Relaxed crystal structures

Gd3Ni2B2N3 (I4/mmm), relaxed in r2SCAN:
{"group": "I4/mmm", "cell": {"a": 3.508, "c": 20.173}, "sites": [["Gd", "2a", 0, 0, 0], ["Gd", "4e", 0, 0, 0.3757], ["Ni", "4d", 0, 0.5, 0.25], ["B", "4e", 0, 0, 0.1907], ["N", "2b", 0, 0, 0.5], ["N", "4e", 0, 0, 0.1185]]}

GdWN3 (Pna21), relaxed in r2SCAN:
{"group": "Pna2_1", "cell": {"a": 5.634, "b": 5.479, "c": 7.929}, "sites": [["Gd", "4a", 0.0518, 0.9888, 0.25], ["W", "4a", 0.029, 0.4888, 0.0187], ["N", "4a", 0.4825, 0.0849, 0.2456], ["N", "4a", 0.2876, 0.7062, 0.0408], ["N", "4a", 0.3015, 0.7045, 0.4516]]}

GdMoN3 (C2/c), relaxed in r2SCAN:
{"group": "C2/c", "cell": {"a": 10.859, "b": 9.469, "c": 6.189, "beta": 109.46}, "sites": [["Gd", "4e", 0, 0.0885, 0.25], ["Gd", "4e", 0, 0.6909, 0.25], ["Mo", "8f", 0.2095, 0.4075, 0.2435], ["N", "8f", 0.1119, 0.1129, 0.652], ["N", "8f", 0.1351, 0.2439, 0.1452], ["N", "8f", 0.1424, 0.484, 0.4728]]}

CaGd3N4 (Pm-3m), relaxed in r2SCAN:
{"group": "Pm-3m", "cell": {"a": 4.953}, "sites": [["Ca", "1a", 0, 0, 0], ["Gd", "3c", 0, 0.5, 0.5], ["N", "1b", 0.5, 0.5, 0.5], ["N", "3d", 0.5, 0, 0]]}

CaGd5Y2N8 (I4/mmm), relaxed in r2SCAN:
{"group": "I4/mmm", "cell": {"a": 7.004, "c": 9.872}, "sites": [["Ca", "2a", 0, 0, 0], ["Gd", "2b", 0, 0, 0.5], ["Y", "4c", 0, 0.5, 0], ["Gd", "8f", 0.25, 0.25, 0.25], ["N", "4e", 0, 0, 0.2547], ["N", "8h", 0.2545, 0.2545, 0], ["N", "4d", 0, 0.5, 0.25]]}

Gd2MnN3 (Immm), relaxed in r2SCAN:
{"group": "Immm", "cell": {"a": 3.775, "b": 3.384, "c": 12.484}, "sites": [["Gd", "4i", 0, 0, 0.349], ["Mn", "2a", 0, 0, 0], ["N", "4i", 0, 0, 0.1611], ["N", "2b", 0.5, 0, 0]]}

Gd2FeN3 (Immm), relaxed in r2SCAN:
{"group": "Immm", "cell": {"a": 3.687, "b": 3.449, "c": 12.312}, "sites": [["Gd", "4i", 0, 0, 0.3511], ["Fe", "2a", 0, 0, 0], ["N", "4i", 0, 0, 0.16], ["N", "2b", 0.5, 0, 0]]}

CaGd3Y4N8 (I4/mmm), relaxed in r2SCAN:
{"group": "I4/mmm", "cell": {"a": 6.964, "c": 9.873}, "sites": [["Ca", "2a", 0, 0, 0], ["Gd", "2b", 0, 0, 0.5], ["Gd", "4c", 0, 0.5, 0], ["Y", "8f", 0.25, 0.25, 0.25], ["N", "4e", 0, 0, 0.2545], ["N", "8h", 0.2545, 0.2545, 0], ["N", "4d", 0, 0.5, 0.25]]}

CaSm2Gd5N8 (I4/mmm), relaxed in r2SCAN:
{"group": "I4/mmm", "cell": {"a": 7.058, "c": 9.973}, "sites": [["Ca", "2a", 0, 0, 0], ["Gd", "2b", 0, 0, 0.5], ["Sm", "4c", 0, 0.5, 0], ["Gd", "8f", 0.25, 0.25, 0.25], ["N", "4e", 0, 0, 0.2547], ["N", "8h", 0.2551, 0.2551, 0], ["N", "4d", 0, 0.5, 0.25]]}

CaGd3Tb4N8 (I4/mmm), relaxed in r2SCAN:
{"group": "I4/mmm", "cell": {"a": 6.985, "c": 9.902}, "sites": [["Ca", "2a", 0, 0, 0], ["Gd", "2b", 0, 0, 0.5], ["Gd", "4c", 0, 0.5, 0], ["Tb", "8f", 0.25, 0.25, 0.25], ["N", "4e", 0, 0, 0.2545], ["N", "8h", 0.2546, 0.2546, 0], ["N", "4d", 0, 0.5, 0.25]]}

CaGd3Tb4N8 (R-3m), relaxed in r2SCAN:
{"group": "R-3m", "cell": {"a": 6.99, "c": 17.135}, "sites": [["Ca", "3a", 0, 0, 0], ["Tb", "3b", 0, 0, 0.5], ["Gd", "9e", 0.5, 0, 0], ["Tb", "9d", 0.5, 0, 0.5], ["N", "6c", 0, 0, 0.2493], ["N", "18h", 0.1696, 0.8304, 0.0852]]}

CaGd3Tb4N8 (Cmmm), relaxed in r2SCAN:
{"group": "Cmmm", "cell": {"a": 13.972, "b": 9.898, "c": 3.494}, "sites": [["Ca", "2a", 0, 0, 0], ["Gd", "2b", 0.5, 0, 0], ["Gd", "4g", 0.2492, 0, 0], ["Tb", "8q", 0.1238, 0.2464, 0.5], ["N", "4h", 0.1335, 0, 0.5], ["N", "4h", 0.3768, 0, 0.5], ["N", "4i", 0, 0.254, 0], ["N", "4e", 0.25, 0.25, 0]]}

CaGd3Tb4N8 (R-3m), relaxed in r2SCAN:
{"group": "R-3m", "cell": {"a": 3.497, "c": 68.656}, "sites": [["Ca", "3a", 0, 0, 0], ["Gd", "3b", 0, 0, 0.5], ["Gd", "6c", 0, 0, 0.3745], ["Tb", "6c", 0, 0, 0.25], ["Tb", "6c", 0, 0, 0.1249], ["N", "6c", 0, 0, 0.3103], ["N", "6c", 0, 0, 0.0639], ["N", "6c", 0, 0, 0.4381], ["N", "6c", 0, 0, 0.1875]]}
